Relaxed structures: P63/mmc TiSe(10-10) on P63/mmc InSe(0001)

4 cells of TiSe(10-10) on 7 of InSe(0001), with [1-210] along [1-100]; the film is strained by +4.3% and +2.1% in the plane and −2.3% along its normal. The learned potential PET-MAD placed the film on the substrate, for up to three pairs of terminations. DFT then relaxed up to 6 Å on each side of the interface, with the rest of the substrate held and the rest of the film rigid, and the same atoms of each slab alone.

The interface (42 In, 74 Se and 32 Ti atoms), relaxed in r2SCAN+rVV10:
148
Lattice="0 6.9726 0 -14.0897 -3.4863 0 0 0 50.4" pbc="T T F"
Se -14.083 -1.156 7.5
Se -10.058 -1.156 7.5
Se -6.032 -1.156 7.5
Se -12.07 2.33 7.5
Se -8.045 2.33 7.5
Se -4.019 2.33 7.5
Se -2.006 5.816 7.5
In -12.071 -2.317 8.769
In -14.084 1.17 8.769
In -10.058 1.17 8.769
In -6.033 1.17 8.769
In -2.007 1.17 8.769
In -8.045 4.656 8.769
In -4.02 4.656 8.769
In -12.077 -2.324 11.567
In -10.064 1.162 11.567
In -6.038 1.162 11.567
In -2.013 1.162 11.567
In -8.051 4.648 11.567
In -4.026 4.648 11.567
In 0 4.648 11.567
Se -10.064 -1.162 12.835
Se -6.038 -1.162 12.835
Se -12.077 2.324 12.835
Se -8.051 2.324 12.835
Se -4.026 2.324 12.835
Se 0 2.324 12.835
Se -2.013 5.81 12.835
Se -12.077 -2.324 15.963
Se -10.064 1.162 15.963
Se -6.038 1.162 15.963
Se -2.013 1.162 15.963
Se -8.051 4.648 15.963
Se -4.026 4.648 15.963
Se 0 4.648 15.963
In -10.064 -1.162 17.231
In -6.038 -1.162 17.231
In -12.077 2.324 17.231
In -8.051 2.324 17.231
In -4.026 2.324 17.231
In 0 2.324 17.231
In -2.013 5.81 17.231
In -10.064 -1.162 20.022
In -6.038 -1.162 20.022
In -12.077 2.324 20.022
In -8.051 2.324 20.022
In -4.026 2.324 20.022
In 0 2.324 20.022
In -2.013 5.81 20.022
Se -12.077 -2.324 21.29
Se -10.064 1.162 21.29
Se -6.038 1.162 21.29
Se -2.013 1.162 21.29
Se -8.051 4.648 21.29
Se -4.026 4.648 21.29
Se 0 4.648 21.29
Se -10.064 -1.162 24.419
Se -6.038 -1.162 24.419
Se -12.077 2.324 24.419
Se -8.051 2.324 24.419
Se -4.026 2.324 24.419
Se 0 2.324 24.419
Se -2.013 5.81 24.419
In -12.088 -2.334 25.669
In -14.074 1.155 25.674
In -10.07 1.173 25.681
In -6.03 1.152 25.667
In -2.012 1.182 25.687
In -4.041 4.643 25.675
In -8.044 4.656 25.68
In -12.124 -2.377 28.45
In -6.004 1.112 28.447
In -14.026 1.109 28.46
In -10.077 1.181 28.469
In -2.013 1.211 28.481
In -4.086 4.603 28.461
In -8.036 4.655 28.467
Se -10.118 -1.173 29.639
Se -2.006 5.792 29.551
Se -7.997 2.312 29.665
Se -14.066 -1.181 29.804
Se -6.045 -1.172 29.821
Se -12.074 2.313 29.825
Se -4.059 2.307 29.787
Se -2.099 4.039 32.446
Se -9.132 0.545 32.454
Se -2.094 0.54 32.459
Se -9.146 4.033 32.451
Ti -10.726 -1.194 33.624
Ti -7.55 -1.204 33.564
Ti -10.725 2.284 33.559
Ti -7.556 2.294 33.618
Ti -3.676 2.288 33.584
Ti -0.514 2.293 33.568
Ti -3.691 5.778 33.61
Ti -0.499 5.77 33.614
Se -12.661 -2.938 34.026
Se -12.659 0.542 34.022
Se -5.622 0.551 34.026
Se -5.618 4.028 34.026
Se -2.085 2.289 35.448
Se -9.104 -1.197 35.456
Se -9.173 2.289 35.455
Se -2.097 5.775 35.463
Ti -10.937 0.508 36.118
Ti -0.293 0.538 36.114
Ti -7.341 0.58 36.127
Ti -3.895 0.552 36.105
Ti -7.34 3.997 36.118
Ti -3.894 4.026 36.112
Ti -0.291 4.038 36.106
Ti -10.938 4.07 36.122
Se -12.678 -1.197 37.121
Se -5.627 -1.198 37.113
Se -12.644 2.289 37.114
Se -5.604 2.289 37.123
Se -9.137 0.546 38.234
Se -2.093 0.546 38.234
Se -9.137 4.032 38.234
Se -2.093 4.032 38.234
Ti -10.86 -1.198 39.18
Ti -7.417 -1.198 39.179
Ti -10.86 2.289 39.18
Ti -7.417 2.288 39.179
Ti -3.815 2.289 39.18
Ti -0.372 2.288 39.179
Ti -3.815 5.775 39.18
Ti -0.372 5.774 39.179
Se -12.661 -2.941 39.918
Se -12.661 0.546 39.918
Se -5.616 0.546 39.918
Se -5.616 4.032 39.918
Se -9.142 -1.192 41.317
Se -9.142 2.294 41.317
Se -2.097 2.294 41.317
Se -2.097 5.78 41.317
Ti -7.171 0.549 41.779
Ti -0.126 0.549 41.779
Ti -11.11 0.552 41.779
Ti -4.065 0.552 41.779
Ti -11.11 4.038 41.779
Ti -7.171 4.035 41.779
Ti -4.065 4.038 41.779
Ti -0.126 4.035 41.779
Se -12.664 -1.194 43.011
Se -5.619 -1.194 43.011
Se -12.664 2.292 43.011
Se -5.619 2.292 43.011

The strained slab of P63/mmc TiSe(10-10) alone (32 Se and 32 Ti atoms), relaxed in r2SCAN+rVV10:
64
Lattice="0 6.9726 0 -14.0897 -3.4863 0 0 0 24" pbc="T T F"
Se -9.14 0.541 6.687
Se -2.095 0.541 6.687
Se -9.14 4.028 6.687
Se -2.095 4.028 6.687
Ti -10.715 -1.202 7.889
Ti -7.564 -1.201 7.889
Ti -10.715 2.284 7.889
Ti -7.564 2.285 7.889
Ti -3.67 2.284 7.889
Ti -0.519 2.285 7.889
Ti -3.67 5.77 7.889
Ti -0.519 5.771 7.889
Se -12.662 -2.945 8.305
Se -12.662 0.541 8.305
Se -5.617 0.541 8.305
Se -5.617 4.027 8.305
Se -9.139 -1.203 9.752
Se -9.139 2.283 9.752
Se -2.095 2.283 9.752
Se -2.095 5.77 9.752
Ti -10.941 0.541 10.401
Ti -7.339 0.539 10.4
Ti -3.896 0.541 10.401
Ti -0.294 0.539 10.4
Ti -10.941 4.027 10.401
Ti -7.339 4.026 10.4
Ti -3.896 4.027 10.401
Ti -0.294 4.026 10.4
Se -12.662 -1.203 11.404
Se -5.617 -1.203 11.404
Se -12.662 2.283 11.404
Se -5.617 2.283 11.404
Se -9.138 0.541 12.522
Se -2.093 0.541 12.522
Se -9.138 4.027 12.522
Se -2.093 4.027 12.522
Ti -10.861 -1.203 13.468
Ti -7.418 -1.204 13.467
Ti -10.861 2.283 13.468
Ti -7.418 2.283 13.467
Ti -3.816 2.283 13.468
Ti -0.373 2.283 13.467
Ti -3.816 5.77 13.468
Ti -0.373 5.769 13.467
Se -12.662 -2.946 14.206
Se -12.662 0.54 14.206
Se -5.617 0.54 14.206
Se -5.617 4.027 14.206
Se -9.143 -1.197 15.605
Se -9.143 2.289 15.605
Se -2.098 2.289 15.605
Se -2.098 5.775 15.605
Ti -11.11 0.547 16.068
Ti -7.171 0.544 16.068
Ti -4.065 0.547 16.068
Ti -0.126 0.544 16.068
Ti -11.11 4.033 16.068
Ti -7.171 4.03 16.068
Ti -4.065 4.033 16.068
Ti -0.126 4.03 16.068
Se -12.664 -1.2 17.3
Se -5.619 -1.2 17.3
Se -12.664 2.287 17.3
Se -5.619 2.287 17.3
